Relaxed point defects in AlZnAsS (Pmn21)

Each is one defect in a periodic cell, named by the atoms that it adds and removes. Nearby atoms may have rearranged, and its site needn't be the most stable one. Unless it was free, the lattice is the bulk crystal's, which may come from another functional.

One interstitial As atom (Al12As13S12Zn12, charge -3), loosely relaxed in r2SCAN:
49
Lattice="0 7.7955 -5.5261 0 7.7955 5.5261 11.8043 0 0" pbc="T T T"
As 1.959 8.955 -4.292
As 5.884 8.954 -4.071
As 9.877 9.015 -4.091
Al 2.002 6.926 -3.014
Al 9.823 6.882 -2.889
Al 5.932 6.83 -2.847
Zn 9.704 11.047 -2.673
Zn 1.933 10.733 -2.643
Zn 5.948 10.934 -2.633
As 0.079 6.922 -1.621
As 3.894 6.879 -1.554
S 0.064 2.927 -1.469
S 3.92 2.96 -1.403
S 7.911 2.971 -1.377
As 7.892 6.779 -1.442
S 11.762 10.773 -1.254
S 3.907 10.749 -1.227
S 7.804 10.59 -0.877
Zn 0.37 4.974 -0.307
Zn 3.606 4.974 -0.161
Al 3.988 1.076 -0.061
Al 11.745 1.054 -0.111
Al 11.75 8.784 -0.066
Zn 8.305 4.881 -0.026
Al 3.977 8.776 -0.034
Al 7.881 1.196 0.103
Al 7.857 8.647 0.146
Zn 0.008 12.718 0.103
Zn 3.921 12.711 0.102
Zn 7.861 12.713 0.117
S 10.45 4.936 1.044
As 1.96 8.724 1.295
S 5.107 4.899 1.433
S 1.886 4.855 1.485
As 5.864 8.617 1.485
As 9.867 8.593 1.45
S 5.87 12.638 1.508
S 9.861 12.649 1.496
S 1.969 12.651 1.461
As 7.794 4.707 2.254
Al 9.649 6.419 2.706
Zn 2.011 10.62 2.737
Al 6.005 6.501 2.778
Al 1.954 6.76 2.761
Zn 5.937 10.64 2.801
Zn 9.835 10.612 2.753
As 11.723 6.769 4.111
As 3.954 6.815 4.174
As 7.857 6.987 4.384

One interstitial As atom (Al12As13S12Zn12, charge +2, atomic moments summing to 0.6 μB), loosely relaxed in r2SCAN:
49
Lattice="0 7.7955 -5.5261 0 7.7955 5.5261 11.8043 0 0" pbc="T T T"
As 1.972 8.849 -4.181
As 9.948 8.74 -4.103
As 5.832 8.756 -4.141
Al 5.905 6.713 -2.751
Al 1.969 6.801 -2.847
Al 9.837 6.697 -2.731
Zn 1.979 10.737 -2.691
Zn 5.768 10.81 -2.548
Zn 10 10.811 -2.511
S 7.844 3.033 -1.58
As 0.03 6.799 -1.41
As 3.911 6.812 -1.42
As 7.866 6.78 -1.372
S 3.921 3.014 -1.345
S 11.796 3.01 -1.34
S 3.876 10.782 -1.253
S 0.088 10.782 -1.236
S 7.871 10.792 -1.18
Al 7.771 1.003 -0.557
Al 0.066 1.071 -0.165
Al 3.865 1.074 -0.17
Al 0.031 8.799 -0.044
Al 3.91 8.806 -0.048
Al 7.869 8.806 -0.014
Zn 7.87 4.84 0.073
Zn 0.046 4.908 0.083
Zn 3.892 4.921 0.071
Zn 0.031 12.74 0.11
Zn 3.894 12.739 0.093
Zn 7.861 12.708 0.187
As 5.88 8.796 1.336
As 9.859 8.794 1.332
S 5.856 4.823 1.431
S 9.892 4.82 1.444
As 1.97 8.821 1.372
S 5.865 12.67 1.426
S 9.857 12.659 1.436
As 7.928 2.27 1.501
S 1.971 4.851 1.463
S 1.967 12.658 1.456
Al 1.967 6.8 2.7
Al 5.862 6.773 2.659
Al 9.885 6.782 2.664
Zn 5.799 10.731 2.73
Zn 9.906 10.713 2.743
Zn 1.954 10.731 2.819
As 7.874 6.65 4.027
As 0.002 6.799 4.116
As 3.936 6.802 4.108

One interstitial As atom (Al12As13S12Zn12, charge -2, atomic moments summing to 0.6 μB), loosely relaxed in r2SCAN:
49
Lattice="0 7.7955 -5.5261 0 7.7955 5.5261 11.8043 0 0" pbc="T T T"
As 1.964 8.937 -4.227
As 5.901 8.93 -4.106
As 9.892 8.988 -4.127
Al 2.01 6.887 -2.955
Al 5.937 6.824 -2.874
Al 9.87 6.879 -2.909
Zn 9.612 10.976 -2.721
Zn 1.924 10.747 -2.629
Zn 5.969 10.783 -2.551
As 0.072 6.873 -1.563
As 3.937 6.848 -1.518
As 7.92 6.825 -1.509
S 0.068 2.945 -1.433
S 7.938 2.927 -1.421
S 3.946 2.962 -1.392
S 11.748 10.775 -1.275
S 3.899 10.726 -1.204
S 7.852 10.645 -0.988
Zn 0.287 4.944 -0.192
Zn 8.264 4.882 -0.184
Al 11.789 1.057 -0.101
Zn 3.738 4.933 -0.125
Al 11.781 8.796 -0.085
Al 3.961 1.096 -0.03
Al 3.952 8.766 -0.021
Al 7.902 1.16 0.071
Al 7.881 8.678 0.08
Zn 0.023 12.704 0.082
Zn 3.929 12.711 0.087
Zn 7.887 12.713 0.15
S 10.345 4.892 1.203
As 1.955 8.742 1.32
As 9.875 8.645 1.401
As 5.888 8.658 1.429
S 1.919 4.866 1.461
S 5.886 12.629 1.488
S 9.884 12.648 1.485
S 1.979 12.651 1.459
S 5.024 4.845 1.705
As 7.587 4.786 2.019
Al 9.662 6.538 2.697
Zn 9.881 10.627 2.746
Zn 2.01 10.654 2.75
Al 5.964 6.629 2.813
Al 1.945 6.775 2.763
Zn 5.942 10.644 2.792
As 11.728 6.785 4.118
As 3.925 6.857 4.203
As 7.864 6.932 4.36

One interstitial Al atom (Al13As12S12Zn12, charge +3), loosely relaxed in r2SCAN:
49
Lattice="0 7.7955 -5.5261 0 7.7955 5.5261 11.8043 0 0" pbc="T T T"
As 1.973 8.817 -4.162
As 5.899 8.817 -4.16
As 9.837 8.849 -4.237
Al 9.837 6.793 -2.983
Al 2.082 6.766 -2.905
Al 5.79 6.766 -2.904
Zn 2.003 10.697 -2.678
Zn 5.868 10.698 -2.678
Zn 9.842 10.556 -2.585
As 0.001 6.808 -1.438
As 3.935 6.762 -1.377
As 7.87 6.808 -1.437
S 0.02 2.933 -1.35
S 3.935 2.947 -1.305
S 7.849 2.934 -1.349
S 0.006 10.798 -1.335
S 3.935 10.759 -1.316
S 7.869 10.797 -1.339
Al 0.039 1.007 -0.06
Al 3.937 1.001 -0.067
Al 7.833 1.008 -0.06
Al 3.937 8.826 -0.084
Al 0.098 8.913 -0.066
Al 7.774 8.914 -0.068
Zn 0.193 4.784 0.037
Zn 7.676 4.783 0.038
Al 9.837 6.743 -0.025
Zn 3.934 4.843 0.075
Zn 0.031 12.695 0.094
Zn 3.936 12.675 0.056
Zn 7.838 12.693 0.091
As 9.837 8.8 1.325
S 9.836 4.932 1.385
As 1.998 8.808 1.356
As 5.875 8.805 1.356
S 9.836 12.591 1.428
S 1.999 4.827 1.462
S 5.869 4.827 1.462
S 1.974 12.616 1.45
S 5.897 12.615 1.452
Al 1.994 6.782 2.694
Al 5.877 6.781 2.696
Zn 2.019 10.698 2.832
Zn 5.851 10.696 2.833
Al 9.838 6.798 2.891
Zn 9.836 10.805 2.94
As 0.051 6.783 4.134
As 3.935 6.778 4.118
As 7.82 6.784 4.135

S in place of one Al atom (Al11As12S13Zn12, charge +3), loosely relaxed in r2SCAN:
48
Lattice="0 7.7955 -5.5261 0 7.7955 5.5261 11.8043 0 0" pbc="T T T"
As 1.985 8.786 -4.168
As 5.894 8.826 -4.17
As 9.817 8.77 -4.16
Al 5.897 6.766 -2.874
Al 1.942 6.671 -2.812
Al 9.855 6.65 -2.807
Zn 5.896 10.746 -2.718
Zn 1.943 10.777 -2.674
Zn 9.858 10.763 -2.668
As 3.929 6.833 -1.461
As 7.866 6.829 -1.464
As 11.801 6.748 -1.414
S 7.877 10.75 -1.368
S 3.92 10.753 -1.366
S 3.938 3.004 -1.314
S 7.874 2.994 -1.306
S 0 10.766 -1.325
S 0.004 2.944 -1.215
Al 3.992 1.027 -0.175
Al 7.805 1.018 -0.164
Al 3.943 8.839 -0.08
Al 7.858 8.836 -0.081
S 11.802 0.919 -0.023
Al 0.001 8.803 -0.041
Zn 3.927 4.938 0.067
Zn 7.88 4.933 0.067
Zn 3.958 12.649 0.057
Zn 7.839 12.644 0.058
Zn 11.8 4.909 0.169
Zn 11.797 12.585 0.196
As 1.969 8.836 1.335
As 5.902 8.828 1.331
As 9.834 8.821 1.334
S 5.903 4.862 1.402
S 1.976 12.581 1.443
S 5.9 12.618 1.428
S 9.82 12.562 1.45
S 1.95 4.888 1.485
S 9.851 4.873 1.489
Al 5.902 6.793 2.652
Al 9.749 6.841 2.696
Al 2.052 6.854 2.695
Zn 5.906 10.714 2.82
Zn 2.014 10.673 2.861
Zn 9.797 10.652 2.869
As 3.966 6.763 4.114
As 7.837 6.758 4.117
As -0.001 6.757 4.164

S in place of one Al atom (Al11As12S13Zn12, charge +1), loosely relaxed in r2SCAN:
48
Lattice="0 7.7955 -5.5261 0 7.7955 5.5261 11.8043 0 0" pbc="T T T"
As 5.903 8.8 -4.18
As 1.97 8.701 -4.126
As 9.834 8.705 -4.134
Al 1.959 6.66 -2.765
Al 9.845 6.665 -2.767
Al 5.904 6.752 -2.844
Zn 1.917 10.734 -2.711
Zn 5.902 10.703 -2.702
Zn 9.885 10.729 -2.71
S 11.802 3.306 -1.511
As 3.946 6.781 -1.414
As 7.86 6.781 -1.414
As 0 6.861 -1.4
S 3.909 10.727 -1.371
S 7.893 10.726 -1.369
S 3.92 2.976 -1.307
S 7.877 2.977 -1.316
S -0.001 10.772 -1.319
Al 3.951 1.011 -0.141
Al 7.853 1.014 -0.145
Al 3.916 8.812 -0.068
Al 7.885 8.811 -0.067
Al 11.801 8.847 -0.042
Zn 3.963 12.661 0.027
Zn 7.839 12.664 0.024
S 0.005 0.761 0.084
Zn 3.917 4.895 0.101
Zn 7.885 4.894 0.1
Zn 11.798 4.954 0.054
Zn 11.801 12.581 0.2
As 5.9 8.839 1.314
S 5.901 4.836 1.439
As 1.959 8.851 1.364
As 9.84 8.851 1.365
S 2.022 12.624 1.399
S 5.902 12.61 1.425
S 9.777 12.627 1.401
S 1.924 4.876 1.482
S 9.874 4.876 1.486
Al 5.897 6.806 2.639
Al 1.997 6.843 2.709
Al 9.801 6.844 2.712
Zn 5.894 10.699 2.846
Zn 1.926 10.744 2.86
Zn 9.877 10.745 2.858
As 3.959 6.775 4.087
As 7.835 6.777 4.084
As 11.803 6.666 4.208

S in place of one Al atom (Al11As12S13Zn12, charge +2, atomic moments summing to 0.7 μB), relaxed in r2SCAN:
48
Lattice="0 7.7955 -5.5261 0 7.7955 5.5261 11.8043 0 0" pbc="T T T"
As 1.964 8.739 -4.165
As 9.838 8.733 -4.161
As 5.898 8.811 -4.172
Al 5.901 6.759 -2.85
Al 1.964 6.672 -2.794
Al 9.837 6.666 -2.792
Zn 5.9 10.72 -2.706
Zn 9.88 10.746 -2.696
Zn 1.923 10.751 -2.698
S 0 3.246 -1.409
As 3.936 6.8 -1.43
As 7.865 6.799 -1.43
As 11.803 6.803 -1.423
S 3.908 10.733 -1.373
S 7.894 10.731 -1.374
S 3.923 2.983 -1.317
S 7.883 2.981 -1.315
S 0 10.75 -1.315
Al 3.973 1.015 -0.16
Al 7.828 1.013 -0.156
Al 3.928 8.823 -0.072
Al 7.872 8.822 -0.071
S 11.802 0.798 0.041
Al -0.001 8.812 -0.03
Zn 3.963 12.646 0.04
Zn 7.838 12.644 0.04
Zn 3.93 4.905 0.081
Zn 7.872 4.904 0.083
Zn 11.799 4.953 0.14
Zn 11.801 12.578 0.188
As 5.9 8.834 1.323
S 5.9 4.846 1.431
As 1.965 8.843 1.359
As 9.836 8.839 1.36
S 2 12.607 1.415
S 5.901 12.614 1.429
S 9.8 12.603 1.417
S 1.942 4.885 1.487
S 9.856 4.881 1.49
Al 5.9 6.802 2.648
Al 2.022 6.847 2.712
Al 9.777 6.845 2.714
Zn 5.903 10.705 2.835
Zn 1.953 10.726 2.858
Zn 9.852 10.721 2.86
As 3.963 6.762 4.103
As 7.836 6.761 4.104
As 11.802 6.693 4.196

As in place of one Zn atom (Al12As13S12Zn11, charge +3), loosely relaxed in r2SCAN:
48
Lattice="0 7.7955 -5.5261 0 7.7955 5.5261 11.8043 0 0" pbc="T T T"
As 5.899 8.766 -4.197
As 9.822 8.809 -4.156
As 1.972 8.799 -4.149
Al 2.088 6.728 -2.865
Al 9.728 6.74 -2.866
Al 5.909 6.758 -2.841
Zn 5.899 10.654 -2.708
Zn 1.951 10.636 -2.623
Zn 9.832 10.639 -2.621
As 0.006 6.864 -1.487
As 3.961 6.79 -1.393
As 7.854 6.783 -1.391
S 3.928 10.759 -1.35
S 3.939 2.927 -1.295
S 7.863 2.928 -1.3
S 0.001 3.03 -1.284
S 7.861 10.758 -1.34
S 11.797 10.78 -1.31
Al 3.945 0.958 -0.082
Al 7.858 0.964 -0.086
Al 3.952 8.837 -0.078
Al 7.848 8.83 -0.077
Al 11.802 0.975 0.022
Zn 4.048 4.863 0
Zn 7.762 4.861 0.011
Al -0.001 8.912 0.025
As 11.796 4.918 0.054
Zn 3.97 12.649 0.068
Zn 7.831 12.653 0.07
Zn 11.795 12.705 0.094
As 1.981 8.844 1.349
As 5.899 8.819 1.336
As 9.819 8.841 1.347
S 1.879 4.865 1.409
S 9.894 4.857 1.43
S 1.974 12.623 1.423
S 9.825 12.626 1.429
S 5.898 4.803 1.457
S 5.9 12.606 1.455
Al 5.897 6.781 2.652
Al 1.946 6.871 2.731
Al 9.845 6.865 2.728
Zn 2.091 10.743 2.807
Zn 5.902 10.686 2.838
Zn 9.719 10.741 2.809
As 3.94 6.729 4.081
As 7.852 6.731 4.083
As 11.798 6.813 4.125

As in place of one Zn atom (Al12As13S12Zn11, charge +2, atomic moments summing to 0.7 μB), relaxed in r2SCAN:
48
Lattice="0 7.7955 -5.5261 0 7.7955 5.5261 11.8043 0 0" pbc="T T T"
As 1.961 8.811 -4.167
As 5.898 8.807 -4.18
As 9.836 8.816 -4.166
Al 2.053 6.746 -2.867
Al 9.759 6.749 -2.865
Al 5.905 6.777 -2.853
Zn 1.981 10.671 -2.65
Zn 5.898 10.689 -2.684
Zn 9.811 10.671 -2.643
As 0.005 6.797 -1.456
S 0.002 2.948 -1.39
As 3.956 6.788 -1.417
As 7.853 6.785 -1.416
S 3.937 2.946 -1.308
S 7.866 2.949 -1.306
S 11.802 10.747 -1.324
S 3.935 10.759 -1.323
S 7.856 10.756 -1.318
Al 3.944 0.996 -0.065
Al 7.856 1 -0.063
Al 3.956 8.819 -0.081
Al 7.844 8.815 -0.078
Al 11.801 0.974 -0.033
Zn 4.033 4.884 0.022
Zn 7.77 4.885 0.032
Al 0 8.859 0
As 11.8 4.836 0.088
Zn 3.965 12.668 0.073
Zn 7.836 12.668 0.074
Zn 11.797 12.68 0.066
As 1.986 8.82 1.336
As 5.899 8.815 1.342
As 9.815 8.816 1.336
S 1.97 12.627 1.417
S 9.829 12.626 1.421
S 5.896 4.829 1.465
S 2.053 4.868 1.467
S 9.726 4.865 1.494
S 5.9 12.614 1.458
Al 1.976 6.845 2.73
Al 5.897 6.793 2.682
Al 9.814 6.843 2.735
Zn 2.068 10.727 2.787
Zn 5.903 10.689 2.84
Zn 9.736 10.724 2.79
As 3.944 6.765 4.112
As 7.845 6.768 4.117
As 11.799 6.783 4.1

As in place of one Al atom (Al11As13S12Zn12, charge +1, atomic moments summing to 0.6 μB), relaxed in r2SCAN:
48
Lattice="0 7.7955 -5.5261 0 7.7955 5.5261 11.8043 0 0" pbc="T T T"
As 5.901 8.811 -4.18
As 2.004 8.775 -4.135
As 9.798 8.77 -4.137
Al 1.967 6.719 -2.794
Al 9.835 6.717 -2.793
Al 5.901 6.773 -2.84
Zn 1.945 10.734 -2.678
Zn 5.901 10.704 -2.692
Zn 9.856 10.729 -2.681
S -0.001 3.148 -1.417
As 3.942 6.788 -1.417
As 7.859 6.787 -1.417
As 11.803 6.807 -1.413
S 3.936 2.97 -1.313
S 7.866 2.969 -1.313
S 3.923 10.747 -1.335
S 7.88 10.744 -1.336
S 11.802 10.753 -1.312
As -0.001 0.971 -0.066
Al 3.957 1.012 -0.112
Al 7.844 1.01 -0.112
Al -0.001 8.816 -0.051
Al 3.929 8.813 -0.066
Al 7.872 8.812 -0.065
Zn 3.941 4.897 0.081
Zn 7.86 4.896 0.081
Zn 11.801 4.939 0.098
Zn 3.954 12.672 0.06
Zn 7.846 12.67 0.059
Zn 11.801 12.619 0.153
As 5.9 8.819 1.331
S 5.9 4.834 1.446
As 1.963 8.82 1.352
As 9.839 8.817 1.352
S 1.989 12.624 1.433
S 5.901 12.623 1.442
S 9.811 12.622 1.434
S 1.958 4.848 1.457
S 9.842 4.846 1.458
Al 2 6.8 2.696
Al 5.9 6.791 2.671
Al 9.8 6.798 2.696
Zn 1.991 10.713 2.833
Zn 5.901 10.698 2.831
Zn 9.812 10.711 2.833
As 11.802 6.667 4.113
As 3.95 6.774 4.104
As 7.85 6.772 4.104

Zn in place of one S atom (Al12As12S11Zn13, charge +4), loosely relaxed in r2SCAN:
48
Lattice="0 7.7955 -5.5261 0 7.7955 5.5261 11.8043 0 0" pbc="T T T"
As 1.999 8.744 -4.202
As 9.809 8.717 -4.219
As 5.903 8.807 -4.158
Zn 2.543 10.637 -2.958
Zn 9.258 10.598 -2.962
Al 9.766 6.745 -2.795
Al 2.042 6.764 -2.787
Al 5.906 6.769 -2.844
Zn 5.904 10.648 -2.636
As 11.802 6.778 -1.499
S 0.003 2.899 -1.359
As 3.967 6.779 -1.393
As 7.845 6.77 -1.394
S 3.94 2.933 -1.322
S 7.867 2.918 -1.321
S 7.814 10.747 -1.243
S 3.997 10.765 -1.245
Al 3.989 0.996 -0.087
Al 7.817 0.976 -0.091
Zn 7.617 4.834 -0.064
Zn 11.803 4.837 -0.139
Al 3.982 8.783 -0.064
Al 7.82 8.769 -0.056
Al 0.007 1.118 0.035
Zn 4.149 4.846 -0.043
Zn 3.977 12.693 0.128
Zn 7.827 12.682 0.123
Al 11.802 8.379 0.226
Zn 0 13.056 0.445
As 9.788 8.848 1.348
As 2.011 8.872 1.338
As 5.898 8.796 1.374
S 5.898 4.776 1.497
S 9.895 4.818 1.504
S 1.955 4.854 1.473
S 1.998 12.627 1.479
S 5.904 12.608 1.484
S 9.809 12.605 1.475
Zn 0.03 4.871 2.717
Al 5.899 6.767 2.675
Al 2.107 6.902 2.74
Al 9.699 6.869 2.741
Zn 5.903 10.682 2.838
Zn 1.997 10.717 2.873
Zn 9.812 10.698 2.876
As 7.806 6.734 4.144
As 11.802 6.805 4.105
As 3.993 6.749 4.151

Zn in place of one S atom (Al12As12S11Zn13, charge -2), loosely relaxed in r2SCAN:
48
Lattice="0 7.7955 -5.5261 0 7.7955 5.5261 11.8043 0 0" pbc="T T T"
As 1.976 8.748 -4.305
As 9.813 8.837 -4.282
As 5.886 8.825 -4.241
Al 5.882 6.838 -2.859
Zn 9.803 10.838 -2.903
Al 1.969 6.832 -2.82
Al 9.861 6.925 -2.776
Zn 5.872 10.7 -2.695
Zn 1.718 10.258 -2.422
Zn 11.566 11.453 -1.573
As 7.831 6.93 -1.462
As 3.945 6.829 -1.405
As 0.038 7.007 -1.383
S 7.816 10.819 -1.378
S 0.001 2.938 -1.324
S 3.986 2.967 -1.306
S 7.84 2.976 -1.328
S 3.969 10.724 -1.316
Al 11.794 0.878 -0.167
Al 0.288 9.398 -0.227
Al 3.943 0.978 -0.138
Al 7.853 0.995 -0.13
Zn 7.775 4.994 -0.061
Al 7.939 8.921 -0.075
Zn 0.026 4.989 -0.008
Al 3.994 8.833 -0.022
Zn 7.94 12.735 0.019
Zn 3.858 4.914 0.082
Zn 3.954 12.658 0.05
Zn 11.794 12.085 0.635
S 9.727 4.962 1.194
As 9.993 8.916 1.224
S 1.932 4.744 1.435
S 5.876 4.843 1.4
As 2.031 8.783 1.394
As 5.979 8.838 1.35
S 5.937 12.68 1.426
S 2.113 12.633 1.596
S 9.727 12.734 1.621
Al 9.904 6.82 2.553
Al 1.923 6.691 2.663
Al 5.917 6.776 2.651
Zn 5.909 10.739 2.81
Zn 9.806 10.689 2.838
Zn 2.015 10.648 2.895
As 3.943 6.742 4.049
As 7.913 6.805 4.001
As 11.777 6.517 4.095

Zn in place of one S atom (Al12As12S11Zn13, charge -4), loosely relaxed in r2SCAN:
48
Lattice="0 7.7955 -5.5261 0 7.7955 5.5261 11.8043 0 0" pbc="T T T"
As 1.955 8.778 -4.276
As 9.839 8.804 -4.261
As 5.905 8.807 -4.23
Al 1.922 6.828 -2.812
Al 5.904 6.826 -2.829
Al 9.884 6.848 -2.811
Zn 5.907 10.683 -2.68
Zn 1.775 10.277 -2.347
Zn 10.061 10.329 -2.345
Zn 0.045 11.763 -1.762
As 0.002 6.917 -1.365
As 3.945 6.868 -1.439
As 7.863 6.876 -1.436
S 3.972 2.937 -1.3
S 7.833 2.954 -1.302
S 11.801 2.994 -1.323
S 4.016 10.717 -1.294
S 7.798 10.761 -1.289
Al 0.011 9.475 -0.5
Al 11.787 0.939 -0.218
Al 3.921 0.958 -0.099
Al 7.886 0.976 -0.102
Zn 0.002 4.962 0.031
Zn 3.902 4.956 0.023
Zn 7.91 4.964 0.032
Al 3.911 8.827 0.01
Al 7.898 8.852 -0.003
Zn 3.898 12.649 0.069
Zn 7.894 12.687 0.078
Zn 11.776 11.868 0.585
S 2.021 4.837 1.34
As 1.886 8.782 1.308
As 9.922 8.801 1.291
S 5.904 4.83 1.411
S 9.789 4.847 1.353
As 5.909 8.785 1.386
S 5.899 12.655 1.476
S 2.099 12.635 1.605
S 9.699 12.65 1.607
Al 1.899 6.734 2.629
Al 9.895 6.757 2.625
Al 5.898 6.738 2.705
Zn 5.9 10.695 2.843
Zn 1.994 10.604 2.852
Zn 9.81 10.608 2.853
As 11.791 6.572 4.132
As 3.907 6.73 4.067
As 7.887 6.756 4.065

Zn in place of one S atom (Al12As12S11Zn13, charge +3, atomic moments summing to 0.5 μB), loosely relaxed in r2SCAN:
48
Lattice="0 7.7955 -5.5261 0 7.7955 5.5261 11.8043 0 0" pbc="T T T"
As 9.82 8.746 -4.208
As 1.984 8.762 -4.2
As 5.903 8.807 -4.161
Zn 9.443 10.646 -2.883
Zn 2.339 10.663 -2.866
Al 2.023 6.769 -2.806
Al 5.903 6.767 -2.837
Al 9.782 6.758 -2.808
Zn 5.901 10.687 -2.682
Zn 0.013 12.154 -2.414
As -0.001 6.748 -1.489
As 3.953 6.772 -1.398
As 7.853 6.766 -1.397
S 0.004 2.921 -1.33
S 7.873 2.945 -1.318
S 3.938 2.952 -1.319
S 3.978 10.77 -1.284
S 7.827 10.76 -1.283
Al 3.976 1.013 -0.081
Al 7.828 1.002 -0.085
Al 3.974 8.798 -0.082
Al 7.833 8.789 -0.079
Al 0.003 1.054 -0.015
Zn 0.008 4.853 -0.03
Zn 4.048 4.857 0.025
Zn 7.75 4.851 0.023
Zn 3.969 12.699 0.093
Zn 7.836 12.694 0.089
Al 0.002 8.417 0.181
Zn 0.002 12.968 0.312
As 2.009 8.885 1.333
As 9.797 8.872 1.337
As 5.903 8.814 1.353
S 1.987 12.635 1.45
S 9.82 12.623 1.448
S 5.901 4.818 1.472
S 9.896 4.85 1.473
S 1.927 4.87 1.459
S 5.904 12.62 1.459
Al 5.899 6.79 2.681
Al 9.749 6.849 2.693
Al 2.058 6.863 2.689
Zn 5.906 10.698 2.834
Zn 1.981 10.734 2.876
Zn 9.831 10.723 2.878
As 0.002 6.806 4.036
As 3.96 6.776 4.124
As 7.841 6.767 4.117

Zn in place of one S atom (Al12As12S11Zn13, charge -1, atomic moments summing to 0.5 μB), loosely relaxed in r2SCAN:
48
Lattice="0 7.7955 -5.5261 0 7.7955 5.5261 11.8043 0 0" pbc="T T T"
As 1.987 8.771 -4.301
As 9.818 8.793 -4.292
As 5.902 8.832 -4.237
Al 5.897 6.835 -2.877
Zn 1.916 10.701 -2.862
Zn 9.871 10.747 -2.878
Al 1.956 6.876 -2.792
Al 9.848 6.894 -2.785
Zn 5.899 10.694 -2.682
Zn 11.795 11.35 -1.611
As 3.96 6.867 -1.442
As 7.836 6.877 -1.448
As 0.004 7.082 -1.371
S 3.931 10.762 -1.353
S 7.872 10.778 -1.361
S 0.001 2.922 -1.308
S 3.985 2.971 -1.311
S 7.822 2.974 -1.313
Al 11.803 0.844 -0.15
Al 3.958 0.985 -0.136
Al 7.849 0.992 -0.133
Al 3.937 8.859 -0.058
Al 7.879 8.872 -0.064
Zn 3.983 4.949 -0.003
Zn 0.01 5.021 -0.039
Zn 7.816 4.958 -0.011
Al 0.018 9.323 0.023
Zn 3.919 12.68 0.052
Zn 7.894 12.692 0.051
Zn 11.793 12.056 0.633
S 2.018 4.876 1.274
S 9.786 4.901 1.251
As 5.911 8.839 1.34
S 5.903 4.836 1.41
As 1.98 8.823 1.388
As 9.838 8.839 1.377
S 5.902 12.663 1.427
S 2.062 12.668 1.604
S 9.74 12.687 1.612
Al 1.936 6.721 2.65
Al 9.878 6.734 2.641
Al 5.908 6.777 2.649
Zn 5.903 10.731 2.811
Zn 2.013 10.683 2.905
Zn 9.792 10.692 2.902
As 3.936 6.755 4.046
As 7.881 6.764 4.045
As 0.002 6.434 4.108

Zn in place of one S atom (Al12As12S11Zn13, charge -3, atomic moments summing to 0.4 μB), loosely relaxed in r2SCAN:
48
Lattice="0 7.7955 -5.5261 0 7.7955 5.5261 11.8043 0 0" pbc="T T T"
As 1.964 8.778 -4.263
As 9.832 8.803 -4.255
As 5.9 8.789 -4.233
Al 1.945 6.843 -2.794
Al 5.899 6.809 -2.835
Al 9.865 6.864 -2.789
Zn 5.899 10.664 -2.687
Zn 1.81 10.472 -2.479
Zn 9.956 10.569 -2.539
Zn 11.787 11.647 -1.585
As 3.953 6.844 -1.418
As 7.85 6.866 -1.429
As 0.006 6.987 -1.371
S 3.974 2.928 -1.296
S 7.835 2.942 -1.302
S 11.802 2.936 -1.317
S 4.011 10.715 -1.304
S 7.787 10.754 -1.303
Al 0.049 9.473 -0.382
Al 11.796 0.865 -0.18
Al 3.924 0.947 -0.105
Al 7.878 0.963 -0.105
Zn 3.91 4.924 0.034
Zn 7.879 4.945 0.018
Zn 0.006 4.972 -0.013
Al 3.938 8.825 -0.004
Al 7.885 8.85 -0.016
Zn 3.903 12.647 0.06
Zn 7.909 12.68 0.068
Zn 11.801 11.919 0.722
S 2 4.8 1.343
S 9.791 4.84 1.312
As 1.911 8.792 1.304
As 9.924 8.821 1.274
S 5.901 4.813 1.415
As 5.916 8.789 1.39
S 5.903 12.646 1.458
S 2.112 12.641 1.636
S 9.702 12.663 1.638
Al 1.904 6.717 2.612
Al 9.901 6.747 2.596
Al 5.905 6.732 2.695
Zn 5.903 10.7 2.839
Zn 2.004 10.599 2.874
Zn 9.802 10.611 2.863
As 7.903 6.75 4.049
As 11.797 6.485 4.103
As 3.906 6.727 4.05

Zn in place of one As atom (Al12As11S12Zn13, charge +3), relaxed in r2SCAN:
48
Lattice="0 7.7955 -5.5261 0 7.7955 5.5261 11.8043 0 0" pbc="T T T"
As 2.032 8.785 -4.199
As 5.904 8.8 -4.193
As 9.782 8.779 -4.203
Al 1.982 6.777 -2.815
Al 5.903 6.775 -2.849
Al 9.829 6.769 -2.818
Zn 2.022 10.699 -2.673
Zn 5.906 10.679 -2.699
Zn 9.782 10.696 -2.674
As 0.002 6.8 -1.464
As 3.941 6.774 -1.427
As 7.867 6.77 -1.432
S 11.802 10.752 -1.358
S 0.004 3.035 -1.347
S 3.957 2.976 -1.337
S 7.856 2.971 -1.339
S 3.944 10.731 -1.324
S 7.866 10.727 -1.321
Al 3.982 1.05 -0.11
Al 7.827 1.046 -0.109
Al 0.003 8.781 -0.112
Al 3.962 8.789 -0.082
Al 7.842 8.783 -0.081
Zn 3.988 4.882 0.048
Zn 7.814 4.877 0.042
Zn 0 4.975 0.058
Zn 3.974 12.623 0.057
Zn 7.833 12.622 0.056
Al 0.006 1.466 0.239
Zn 0.009 12.24 0.379
As 9.868 8.847 1.336
As 1.941 8.86 1.337
S 1.956 4.815 1.427
S 9.841 4.806 1.417
As 5.902 8.799 1.355
S 1.991 12.637 1.435
S 5.903 12.625 1.427
S 9.822 12.628 1.429
S 5.902 4.816 1.458
Al 9.522 6.771 2.45
Al 2.277 6.784 2.457
Al 5.899 6.765 2.671
Zn 5.906 10.709 2.805
Zn 2.023 10.713 2.877
Zn 9.789 10.703 2.871
As 3.936 6.766 4.15
As 7.867 6.763 4.146
Zn 11.772 6.881 4.21
